Relaxed structures from a DFT study of the Ti adatom on Al-terminated Cmmm Al2Ti(001)

They can include metastable forms and reference structures, such as a clean host or a free molecule. Learned potentials proposed many of the starting structures, and made any amorphous part.

A slab (Al55Ti21), relaxed in r2SCAN with the first 30 atoms held:
76
Lattice="9.7843 -6.0374 0 9.7843 6.0374 0 0 0 23" pbc="T T F"
Al 7.828 -3.954 6.5
Al 11.741 -3.954 6.5
Al 5.871 -2.083 6.5
Al 9.784 -2.083 6.5
Al 13.698 -2.083 6.5
Al 0 0 6.5
Al 3.914 0 6.5
Al 7.827 0 6.5
Al 11.741 0 6.5
Al 15.655 0 6.5
Al 5.871 2.083 6.5
Al 9.784 2.083 6.5
Al 13.698 2.083 6.5
Al 7.828 3.954 6.5
Al 11.741 3.954 6.5
Ti 9.784 -4.149 8.496
Ti 3.914 -1.889 8.496
Ti 7.827 -1.889 8.496
Ti 11.741 -1.889 8.496
Ti 15.655 -1.889 8.496
Al 1.957 0 8.496
Al 5.871 0 8.496
Al 9.784 0 8.496
Al 13.698 0 8.496
Al 17.612 0 8.496
Ti 3.914 1.889 8.496
Ti 7.827 1.889 8.496
Ti 11.741 1.889 8.496
Ti 15.655 1.889 8.496
Ti 9.784 4.149 8.496
Al 9.784 -6.035 10.505
Al 7.826 -3.961 10.479
Al 11.743 -3.961 10.479
Al 5.857 -2.08 10.465
Al 9.784 -2.085 10.474
Al 13.711 -2.08 10.465
Al 3.9 -0.001 10.491
Al 7.83 -0.001 10.483
Al 11.738 -0.001 10.483
Al 15.668 0 10.491
Al 5.885 2.085 10.47
Al 9.784 2.081 10.493
Al 13.683 2.085 10.47
Al 7.838 3.961 10.495
Al 11.73 3.961 10.495
Ti 7.804 -1.905 12.432
Ti 11.764 -1.905 12.433
Ti 3.944 1.925 12.432
Ti 15.625 1.925 12.432
Ti 9.784 -4.127 12.482
Ti 3.889 -1.904 12.485
Ti 15.679 -1.904 12.485
Al 5.864 -0.003 12.464
Al 9.784 -0.03 12.508
Al 13.705 -0.003 12.464
Ti 7.84 1.881 12.481
Ti 11.728 1.881 12.481
Ti 9.784 4.135 12.505
Al 1.937 0.028 12.581
Al 17.632 0.028 12.581
Al 7.79 -3.989 14.416
Al 11.779 -3.989 14.415
Al 9.784 -2.077 14.415
Al 5.841 -1.981 14.363
Al 13.728 -1.98 14.363
Al 5.888 1.972 14.369
Al 13.681 1.972 14.369
Al 7.851 4.051 14.44
Al 11.718 4.051 14.441
Al 7.815 -0.06 14.509
Al 11.753 -0.06 14.509
Al 3.899 0.051 14.509
Al 15.67 0.051 14.509
Al 9.784 1.924 14.526
Ti 9.784 -5.855 14.792
Al 9.784 3.895 16.14

A slab (Al55Ti21), relaxed in r2SCAN with the first 30 atoms held:
76
Lattice="9.7843 -6.0374 0 9.7843 6.0374 0 0 0 23" pbc="T T F"
Al 7.828 -3.954 6.5
Al 11.741 -3.954 6.5
Al 5.871 -2.083 6.5
Al 9.784 -2.083 6.5
Al 13.698 -2.083 6.5
Al 0 0 6.5
Al 3.914 0 6.5
Al 7.827 0 6.5
Al 11.741 0 6.5
Al 15.655 0 6.5
Al 5.871 2.083 6.5
Al 9.784 2.083 6.5
Al 13.698 2.083 6.5
Al 7.828 3.954 6.5
Al 11.741 3.954 6.5
Ti 9.784 -4.149 8.496
Ti 3.914 -1.889 8.496
Ti 7.827 -1.889 8.496
Ti 11.741 -1.889 8.496
Ti 15.655 -1.889 8.496
Al 1.957 0 8.496
Al 5.871 0 8.496
Al 9.784 0 8.496
Al 13.698 0 8.496
Al 17.612 0 8.496
Ti 3.914 1.889 8.496
Ti 7.827 1.889 8.496
Ti 11.741 1.889 8.496
Ti 15.655 1.889 8.496
Ti 9.784 4.149 8.496
Al 7.841 -3.95 10.474
Al 11.752 -3.97 10.487
Al 5.874 -2.076 10.482
Al 9.804 -2.086 10.484
Al 13.698 -2.088 10.47
Al 0.011 -0.005 10.492
Al 3.914 -0.004 10.516
Al 7.816 -0.005 10.492
Al 11.754 0.006 10.486
Al 15.642 0.006 10.486
Al 5.86 2.068 10.487
Al 9.77 2.087 10.474
Al 13.698 2.092 10.474
Al 7.808 3.951 10.484
Al 11.737 3.961 10.482
Ti 11.723 1.92 12.432
Ti 15.673 1.92 12.432
Ti 9.815 -4.154 12.492
Ti 3.914 -1.918 12.511
Ti 7.877 -1.915 12.466
Ti 11.792 -1.893 12.461
Ti 15.604 -1.894 12.461
Al 1.953 -0.031 12.548
Al 5.874 -0.031 12.548
Al 9.79 0.011 12.472
Al 13.698 0.005 12.53
Al 17.607 0.011 12.472
Ti 3.914 1.901 12.518
Ti 7.797 1.884 12.492
Ti 9.735 4.122 12.466
Al 7.858 -4.059 14.373
Al 11.761 -3.999 14.44
Al 5.932 -2.057 14.399
Al 9.872 -1.968 14.365
Al 5.85 2.039 14.44
Al 9.754 1.979 14.373
Al 13.698 1.96 14.381
Al 11.68 3.981 14.399
Al 7.74 4.069 14.364
Al 7.865 -0.039 14.525
Al 11.72 0.073 14.508
Al 15.677 0.073 14.508
Al 9.747 5.999 14.525
Ti 13.697 -2.003 14.612
Al 3.914 -0.222 14.692
Al 3.914 1.838 16.162

A slab (Al55Ti21), relaxed in r2SCAN with the first 30 atoms held:
76
Lattice="9.7843 -6.0374 0 9.7843 6.0374 0 0 0 23" pbc="T T F"
Al 7.828 -3.954 6.5
Al 11.741 -3.954 6.5
Al 5.871 -2.083 6.5
Al 9.784 -2.083 6.5
Al 13.698 -2.083 6.5
Al 0 0 6.5
Al 3.914 0 6.5
Al 7.827 0 6.5
Al 11.741 0 6.5
Al 15.655 0 6.5
Al 5.871 2.083 6.5
Al 9.784 2.083 6.5
Al 13.698 2.083 6.5
Al 7.828 3.954 6.5
Al 11.741 3.954 6.5
Ti 9.784 -4.149 8.496
Ti 3.914 -1.889 8.496
Ti 7.827 -1.889 8.496
Ti 11.741 -1.889 8.496
Ti 15.655 -1.889 8.496
Al 1.957 0 8.496
Al 5.871 0 8.496
Al 9.784 0 8.496
Al 13.698 0 8.496
Al 17.612 0 8.496
Ti 3.914 1.889 8.496
Ti 7.827 1.889 8.496
Ti 11.741 1.889 8.496
Ti 15.655 1.889 8.496
Ti 9.784 4.149 8.496
Al 7.827 -3.963 10.472
Al 11.747 -3.963 10.499
Al 5.861 -2.08 10.464
Al 9.796 -2.085 10.473
Al 13.691 -2.088 10.471
Al 0.019 0 10.506
Al 3.894 0 10.519
Al 7.825 0 10.463
Al 11.75 0 10.49
Al 15.658 0 10.481
Al 5.861 2.08 10.464
Al 9.796 2.085 10.473
Al 13.691 2.088 10.471
Al 7.827 3.963 10.472
Al 11.747 3.963 10.499
Ti 7.832 -1.891 12.406
Ti 15.64 -1.908 12.425
Ti 7.832 1.891 12.406
Ti 15.64 1.908 12.425
Ti 9.775 -4.122 12.479
Ti 3.928 -1.911 12.513
Ti 11.749 -1.898 12.486
Al 5.88 0 12.485
Al 9.791 0 12.462
Al 13.704 0 12.489
Al 17.622 0 12.536
Ti 3.928 1.911 12.512
Ti 11.749 1.898 12.486
Ti 9.775 4.122 12.479
Al 1.942 0 12.719
Al 5.928 -2.044 14.345
Al 5.928 2.044 14.345
Al 7.828 -4.002 14.406
Al 9.74 -2.022 14.356
Al 13.726 -1.985 14.381
Al 9.74 2.022 14.356
Al 13.726 1.985 14.381
Al 7.828 4.002 14.406
Al 11.664 -4.022 14.47
Al 7.822 0 14.497
Al 11.717 0 14.532
Al 11.664 4.022 14.47
Al 15.755 0 14.556
Al 4.223 0 14.729
Ti 19.412 0 14.777
Al 2.149 0 16.158

A slab (Al55Ti21), relaxed in r2SCAN with the first 30 atoms held:
76
Lattice="9.7843 -6.0374 0 9.7843 6.0374 0 0 0 23" pbc="T T F"
Al 7.828 -3.954 6.5
Al 11.741 -3.954 6.5
Al 5.871 -2.083 6.5
Al 9.784 -2.083 6.5
Al 13.698 -2.083 6.5
Al 0 0 6.5
Al 3.914 0 6.5
Al 7.827 0 6.5
Al 11.741 0 6.5
Al 15.655 0 6.5
Al 5.871 2.083 6.5
Al 9.784 2.083 6.5
Al 13.698 2.083 6.5
Al 7.828 3.954 6.5
Al 11.741 3.954 6.5
Ti 9.784 -4.149 8.496
Ti 3.914 -1.889 8.496
Ti 7.827 -1.889 8.496
Ti 11.741 -1.889 8.496
Ti 15.655 -1.889 8.496
Al 1.957 0 8.496
Al 5.871 0 8.496
Al 9.784 0 8.496
Al 13.698 0 8.496
Al 17.612 0 8.496
Ti 3.914 1.889 8.496
Ti 7.827 1.889 8.496
Ti 11.741 1.889 8.496
Ti 15.655 1.889 8.496
Ti 9.784 4.149 8.496
Al 7.818 -3.958 10.47
Al 11.741 -3.96 10.467
Al 5.866 -2.081 10.476
Al 9.796 -2.088 10.478
Al 13.698 -2.08 10.482
Al 3.914 0.005 10.49
Al 7.836 -0.012 10.475
Al 11.777 0.008 10.519
Al 15.618 0.008 10.519
Al 5.87 2.078 10.468
Al 9.793 2.079 10.47
Al 13.698 2.092 10.501
Al 7.816 3.949 10.478
Al 11.746 3.957 10.476
Al 9.775 6.025 10.474
Ti 9.764 -4.17 12.421
Ti 7.846 -1.915 12.448
Ti 7.847 1.868 12.421
Ti 9.766 4.122 12.447
Ti 3.914 -1.859 12.481
Ti 11.774 -1.921 12.479
Ti 15.621 -1.921 12.479
Al 1.936 0.001 12.483
Al 5.891 0.002 12.483
Al 9.803 -0.015 12.489
Al 17.593 -0.015 12.489
Ti 3.913 1.911 12.468
Ti 11.725 1.937 12.495
Ti 15.671 1.937 12.496
Al 13.698 0.004 12.748
Al 7.841 -4.06 14.384
Al 11.681 -4.046 14.367
Al 9.83 -2.054 14.372
Al 5.913 -1.948 14.39
Al 5.929 1.993 14.366
Al 9.771 1.978 14.384
Al 7.783 3.984 14.37
Al 11.699 4.089 14.39
Al 7.863 -0.017 14.508
Al 19.533 -0.018 14.508
Al 13.698 2.191 14.521
Al 11.662 -0.022 14.617
Al 15.735 -0.023 14.618
Al 3.914 0.052 14.559
Ti 13.695 -2.113 14.666
Al 13.698 0.224 16.171

A slab (Al55Ti21), relaxed in r2SCAN with the first 30 atoms held:
76
Lattice="9.7843 -6.0374 0 9.7843 6.0374 0 0 0 23" pbc="T T F"
Al 7.828 -3.954 6.5
Al 11.741 -3.954 6.5
Al 5.871 -2.083 6.5
Al 9.784 -2.083 6.5
Al 13.698 -2.083 6.5
Al 0 0 6.5
Al 3.914 0 6.5
Al 7.827 0 6.5
Al 11.741 0 6.5
Al 15.655 0 6.5
Al 5.871 2.083 6.5
Al 9.784 2.083 6.5
Al 13.698 2.083 6.5
Al 7.828 3.954 6.5
Al 11.741 3.954 6.5
Ti 9.784 -4.149 8.496
Ti 3.914 -1.889 8.496
Ti 7.827 -1.889 8.496
Ti 11.741 -1.889 8.496
Ti 15.655 -1.889 8.496
Al 1.957 0 8.496
Al 5.871 0 8.496
Al 9.784 0 8.496
Al 13.698 0 8.496
Al 17.612 0 8.496
Ti 3.914 1.889 8.496
Ti 7.827 1.889 8.496
Ti 11.741 1.889 8.496
Ti 15.655 1.889 8.496
Ti 9.784 4.149 8.496
Al 7.834 -3.953 10.476
Al 11.741 -3.952 10.473
Al 5.878 -2.084 10.478
Al 9.792 -2.075 10.483
Al 13.69 -2.075 10.483
Al 3.909 -0.005 10.481
Al 7.84 -0.002 10.493
Al 11.741 0.004 10.508
Al 15.642 -0.002 10.493
Al 5.864 2.084 10.476
Al 9.786 2.08 10.484
Al 13.696 2.08 10.484
Al 7.82 3.954 10.478
Al 11.741 3.954 10.474
Al 9.789 6.032 10.481
Ti 9.805 -4.145 12.436
Ti 3.914 -1.9 12.448
Ti 3.893 1.892 12.436
Ti 9.783 4.137 12.448
Ti 7.864 -1.905 12.487
Ti 11.741 -1.901 12.484
Ti 15.618 -1.905 12.487
Al 1.957 0.001 12.505
Al 5.87 -0.003 12.465
Al 9.786 0.007 12.547
Al 13.696 0.007 12.546
Al 17.613 -0.003 12.465
Ti 7.807 1.911 12.453
Ti 11.741 1.907 12.502
Ti 15.676 1.911 12.453
Al 7.868 -4.064 14.367
Al 5.89 -1.982 14.358
Al 5.83 1.973 14.366
Al 9.748 2.03 14.396
Al 13.735 2.03 14.395
Al 7.807 4.056 14.359
Al 11.741 4.052 14.399
Al 11.741 -3.986 14.527
Al 9.778 -2.044 14.514
Al 13.704 -2.044 14.514
Al 3.918 -0.013 14.504
Al 7.781 0.028 14.513
Al 15.701 0.028 14.512
Al 9.78 6.024 14.504
Al 11.742 0.11 14.668
Ti 11.741 -1.956 16.247

A slab (Al55Ti21), relaxed in r2SCAN with the first 30 atoms held:
76
Lattice="9.7843 -6.0374 0 9.7843 6.0374 0 0 0 23" pbc="T T F"
Al 7.828 -3.954 6.5
Al 11.741 -3.954 6.5
Al 5.871 -2.083 6.5
Al 9.784 -2.083 6.5
Al 13.698 -2.083 6.5
Al 0 0 6.5
Al 3.914 0 6.5
Al 7.827 0 6.5
Al 11.741 0 6.5
Al 15.655 0 6.5
Al 5.871 2.083 6.5
Al 9.784 2.083 6.5
Al 13.698 2.083 6.5
Al 7.828 3.954 6.5
Al 11.741 3.954 6.5
Ti 9.784 -4.149 8.496
Ti 3.914 -1.889 8.496
Ti 7.827 -1.889 8.496
Ti 11.741 -1.889 8.496
Ti 15.655 -1.889 8.496
Al 1.957 0 8.496
Al 5.871 0 8.496
Al 9.784 0 8.496
Al 13.698 0 8.496
Al 17.612 0 8.496
Ti 3.914 1.889 8.496
Ti 7.827 1.889 8.496
Ti 11.741 1.889 8.496
Ti 15.655 1.889 8.496
Ti 9.784 4.149 8.496
Al 7.825 -3.954 10.472
Al 11.744 -3.954 10.471
Al 5.868 -2.083 10.471
Al 9.787 -2.083 10.472
Al 13.698 -2.079 10.482
Al -0.001 0 10.479
Al 3.914 0 10.486
Al 7.829 0 10.479
Al 11.757 0 10.505
Al 15.64 0 10.505
Al 5.868 2.083 10.471
Al 9.787 2.083 10.472
Al 13.698 2.079 10.482
Al 7.825 3.954 10.472
Al 11.744 3.954 10.471
Ti 9.787 -4.141 12.441
Ti 7.824 -1.897 12.441
Ti 7.824 1.896 12.441
Ti 9.787 4.141 12.44
Ti 3.914 -1.908 12.461
Ti 11.735 -1.918 12.463
Ti 15.662 -1.918 12.463
Al 1.958 0 12.482
Al 5.87 0 12.482
Al 9.79 0 12.502
Al 17.606 0 12.502
Ti 3.914 1.909 12.461
Ti 11.734 1.918 12.463
Ti 15.662 1.918 12.463
Al 13.698 0 12.676
Al 7.831 -4.026 14.369
Al 11.736 -4.035 14.383
Al 5.875 -2.003 14.383
Al 9.781 -2.013 14.369
Al 5.876 2.003 14.384
Al 9.781 2.012 14.369
Al 7.831 4.025 14.369
Al 11.736 4.034 14.383
Al 0.011 -0.001 14.514
Al 3.913 0 14.507
Al 7.817 0 14.514
Al 13.699 -2.048 14.571
Al 13.698 2.047 14.57
Al 11.654 0 14.657
Al 15.742 0 14.656
Ti 13.698 0 16.341

A slab (Al55Ti21), relaxed in r2SCAN with the first 30 atoms held:
76
Lattice="9.7843 -6.0374 0 9.7843 6.0374 0 0 0 23" pbc="T T F"
Al 7.828 -3.954 6.5
Al 11.741 -3.954 6.5
Al 5.871 -2.083 6.5
Al 9.784 -2.083 6.5
Al 13.698 -2.083 6.5
Al 0 0 6.5
Al 3.914 0 6.5
Al 7.827 0 6.5
Al 11.741 0 6.5
Al 15.655 0 6.5
Al 5.871 2.083 6.5
Al 9.784 2.083 6.5
Al 13.698 2.083 6.5
Al 7.828 3.954 6.5
Al 11.741 3.954 6.5
Ti 9.784 -4.149 8.496
Ti 3.914 -1.889 8.496
Ti 7.827 -1.889 8.496
Ti 11.741 -1.889 8.496
Ti 15.655 -1.889 8.496
Al 1.957 0 8.496
Al 5.871 0 8.496
Al 9.784 0 8.496
Al 13.698 0 8.496
Al 17.612 0 8.496
Ti 3.914 1.889 8.496
Ti 7.827 1.889 8.496
Ti 11.741 1.889 8.496
Ti 15.655 1.889 8.496
Ti 9.784 4.149 8.496
Al 7.839 -3.961 10.495
Al 11.73 -3.961 10.495
Al 5.886 -2.085 10.47
Al 9.784 -2.081 10.493
Al 13.683 -2.085 10.47
Al 3.9 0.001 10.491
Al 7.83 0.001 10.483
Al 11.738 0.001 10.483
Al 15.668 0 10.491
Al 5.857 2.08 10.466
Al 9.784 2.085 10.474
Al 13.711 2.08 10.466
Al 7.826 3.961 10.479
Al 11.743 3.961 10.479
Al 9.784 6.035 10.505
Ti 3.944 -1.925 12.433
Ti 15.625 -1.925 12.433
Ti 7.804 1.905 12.433
Ti 11.764 1.905 12.432
Ti 9.784 -4.135 12.505
Ti 7.841 -1.881 12.481
Ti 11.728 -1.881 12.481
Al 5.864 0.003 12.464
Al 9.784 0.03 12.508
Al 13.704 0.003 12.464
Ti 3.889 1.904 12.485
Ti 15.679 1.904 12.485
Ti 9.784 4.127 12.482
Al 1.936 -0.028 12.581
Al 17.632 -0.028 12.581
Al 7.85 -4.051 14.441
Al 11.718 -4.051 14.441
Al 5.888 -1.972 14.369
Al 13.68 -1.972 14.369
Al 5.841 1.981 14.363
Al 13.727 1.981 14.363
Al 9.784 2.077 14.415
Al 7.79 3.988 14.416
Al 11.779 3.989 14.415
Al 9.784 -1.924 14.526
Al 3.899 -0.051 14.509
Al 15.669 -0.051 14.509
Al 7.815 0.06 14.509
Al 11.753 0.06 14.509
Ti 9.784 5.854 14.793
Al 9.784 -3.895 16.139

A slab (Al55Ti21), relaxed in r2SCAN with the first 30 atoms held:
76
Lattice="9.7843 -6.0374 0 9.7843 6.0374 0 0 0 23" pbc="T T F"
Al 7.828 -3.954 6.5
Al 11.741 -3.954 6.5
Al 5.871 -2.083 6.5
Al 9.784 -2.083 6.5
Al 13.698 -2.083 6.5
Al 0 0 6.5
Al 3.914 0 6.5
Al 7.827 0 6.5
Al 11.741 0 6.5
Al 15.655 0 6.5
Al 5.871 2.083 6.5
Al 9.784 2.083 6.5
Al 13.698 2.083 6.5
Al 7.828 3.954 6.5
Al 11.741 3.954 6.5
Ti 9.784 -4.149 8.496
Ti 3.914 -1.889 8.496
Ti 7.827 -1.889 8.496
Ti 11.741 -1.889 8.496
Ti 15.655 -1.889 8.496
Al 1.957 0 8.496
Al 5.871 0 8.496
Al 9.784 0 8.496
Al 13.698 0 8.496
Al 17.612 0 8.496
Ti 3.914 1.889 8.496
Ti 7.827 1.889 8.496
Ti 11.741 1.889 8.496
Ti 15.655 1.889 8.496
Ti 9.784 4.149 8.496
Al 7.816 -3.959 10.486
Al 11.741 -3.965 10.465
Al 5.878 -2.08 10.489
Al 9.79 -2.086 10.48
Al 13.705 -2.079 10.478
Al 3.921 0.004 10.487
Al 7.834 -0.018 10.49
Al 11.76 0.001 10.493
Al 15.641 0 10.524
Al 5.871 2.081 10.479
Al 9.78 2.081 10.464
Al 13.71 2.09 10.489
Al 7.808 3.955 10.493
Al 11.74 3.965 10.467
Al 9.763 6.025 10.482
Ti 9.774 -4.153 12.418
Ti 7.827 1.871 12.445
Ti 11.722 1.938 12.418
Ti 3.908 -1.871 12.462
Ti 7.869 -1.911 12.506
Ti 11.78 -1.928 12.453
Ti 15.612 -1.916 12.537
Al 1.938 0.005 12.476
Al 5.884 -0.003 12.497
Al 9.811 -0.011 12.494
Al 17.597 -0.017 12.547
Ti 3.917 1.91 12.46
Ti 15.667 1.917 12.528
Ti 9.766 4.122 12.468
Al 13.678 -0.007 12.591
Al 11.677 -4.079 14.409
Al 7.873 -4.048 14.422
Al 5.877 -1.957 14.409
Al 9.928 -2.007 14.448
Al 9.791 1.954 14.356
Al 13.647 2.05 14.366
Al 5.882 2.062 14.43
Al 11.711 4.066 14.377
Al 0.024 0.007 14.498
Al 3.902 0.033 14.535
Al 7.845 -0.003 14.524
Al 11.758 0.086 14.523
Al 7.916 3.966 14.476
Al 15.572 0.042 14.619
Ti 13.538 -2.125 14.654
Al 15.8 -2.008 16.155

A slab (Al55Ti21), relaxed in r2SCAN with the first 30 atoms held:
76
Lattice="9.7843 -6.0374 0 9.7843 6.0374 0 0 0 23" pbc="T T F"
Al 7.828 -3.954 6.5
Al 11.741 -3.954 6.5
Al 5.871 -2.083 6.5
Al 9.784 -2.083 6.5
Al 13.698 -2.083 6.5
Al 0 0 6.5
Al 3.914 0 6.5
Al 7.827 0 6.5
Al 11.741 0 6.5
Al 15.655 0 6.5
Al 5.871 2.083 6.5
Al 9.784 2.083 6.5
Al 13.698 2.083 6.5
Al 7.828 3.954 6.5
Al 11.741 3.954 6.5
Ti 9.784 -4.149 8.496
Ti 3.914 -1.889 8.496
Ti 7.827 -1.889 8.496
Ti 11.741 -1.889 8.496
Ti 15.655 -1.889 8.496
Al 1.957 0 8.496
Al 5.871 0 8.496
Al 9.784 0 8.496
Al 13.698 0 8.496
Al 17.612 0 8.496
Ti 3.914 1.889 8.496
Ti 7.827 1.889 8.496
Ti 11.741 1.889 8.496
Ti 15.655 1.889 8.496
Ti 9.784 4.149 8.496
Al 7.833 -3.963 10.499
Al 11.732 -3.957 10.464
Al 5.882 -2.085 10.473
Al 9.777 -2.088 10.471
Al 13.698 -2.074 10.472
Al 3.911 0 10.463
Al 7.836 0 10.49
Al 11.744 0 10.481
Al 15.674 0 10.506
Al 19.55 0 10.519
Al 5.882 2.085 10.473
Al 9.777 2.088 10.471
Al 13.698 2.074 10.472
Al 7.833 3.963 10.499
Al 11.732 3.957 10.464
Ti 3.918 -1.891 12.406
Ti 11.727 -1.908 12.425
Ti 3.918 1.891 12.406
Ti 11.727 1.908 12.425
Ti 9.798 -4.126 12.512
Ti 7.835 -1.898 12.486
Ti 15.645 -1.915 12.479
Al 1.966 0 12.485
Al 5.877 0 12.462
Al 9.79 0 12.489
Al 13.708 0 12.536
Ti 7.835 1.898 12.486
Ti 15.645 1.916 12.479
Ti 9.798 4.126 12.512
Al 17.597 0 12.719
Al 11.798 -3.993 14.345
Al 11.798 3.994 14.345
Al 5.826 -2.022 14.356
Al 9.812 -1.985 14.381
Al 13.699 -2.036 14.406
Al 5.826 2.023 14.356
Al 9.812 1.985 14.381
Al 13.699 2.036 14.406
Al 7.75 -4.023 14.47
Al 3.908 0 14.498
Al 7.803 0 14.532
Al 7.75 4.023 14.47
Al 11.842 0 14.556
Al 0.309 0 14.73
Ti 15.497 0 14.777
Al 17.804 0 16.159

A slab (Al55Ti21), relaxed in r2SCAN with the first 30 atoms held:
76
Lattice="9.7843 -6.0374 0 9.7843 6.0374 0 0 0 23" pbc="T T F"
Al 7.828 -3.954 6.5
Al 11.741 -3.954 6.5
Al 5.871 -2.083 6.5
Al 9.784 -2.083 6.5
Al 13.698 -2.083 6.5
Al 0 0 6.5
Al 3.914 0 6.5
Al 7.827 0 6.5
Al 11.741 0 6.5
Al 15.655 0 6.5
Al 5.871 2.083 6.5
Al 9.784 2.083 6.5
Al 13.698 2.083 6.5
Al 7.828 3.954 6.5
Al 11.741 3.954 6.5
Ti 9.784 -4.149 8.496
Ti 3.914 -1.889 8.496
Ti 7.827 -1.889 8.496
Ti 11.741 -1.889 8.496
Ti 15.655 -1.889 8.496
Al 1.957 0 8.496
Al 5.871 0 8.496
Al 9.784 0 8.496
Al 13.698 0 8.496
Al 17.612 0 8.496
Ti 3.914 1.889 8.496
Ti 7.827 1.889 8.496
Ti 11.741 1.889 8.496
Ti 15.655 1.889 8.496
Ti 9.784 4.149 8.496
Al 7.832 -3.956 10.464
Al 11.741 -3.957 10.479
Al 5.872 -2.072 10.467
Al 9.803 -2.083 10.493
Al 13.691 -2.08 10.478
Al 3.906 0.004 10.487
Al 7.848 -0.012 10.482
Al 11.755 -0.001 10.524
Al 15.636 0.001 10.493
Al 5.871 2.072 10.465
Al 9.796 2.078 10.486
Al 13.686 2.091 10.489
Al 7.822 3.951 10.48
Al 11.733 3.957 10.488
Al 9.778 6.02 10.49
Ti 9.784 -4.166 12.446
Ti 7.838 1.885 12.418
Ti 15.674 1.938 12.419
Ti 3.92 -1.871 12.462
Ti 7.846 -1.915 12.468
Ti 11.784 -1.917 12.537
Ti 15.616 -1.928 12.453
Al 1.944 -0.004 12.497
Al 5.89 0.006 12.476
Al 9.799 -0.017 12.547
Al 17.585 -0.012 12.494
Ti 3.91 1.91 12.46
Ti 11.729 1.917 12.528
Ti 9.743 4.126 12.506
Al 13.718 -0.007 12.591
Al 7.82 -4.083 14.356
Al 11.73 -3.975 14.431
Al 5.901 -1.971 14.376
Al 5.935 1.959 14.409
Al 9.739 1.99 14.422
Al 13.749 2.049 14.365
Al 7.683 4.031 14.448
Al 11.735 4.08 14.409
Al 9.695 -2.071 14.476
Al 3.925 0.033 14.535
Al 7.803 0.007 14.498
Al 19.551 -0.003 14.524
Al 15.637 0.086 14.522
Al 11.824 0.043 14.618
Ti 13.859 -2.124 14.653
Al 11.596 -2.008 16.155
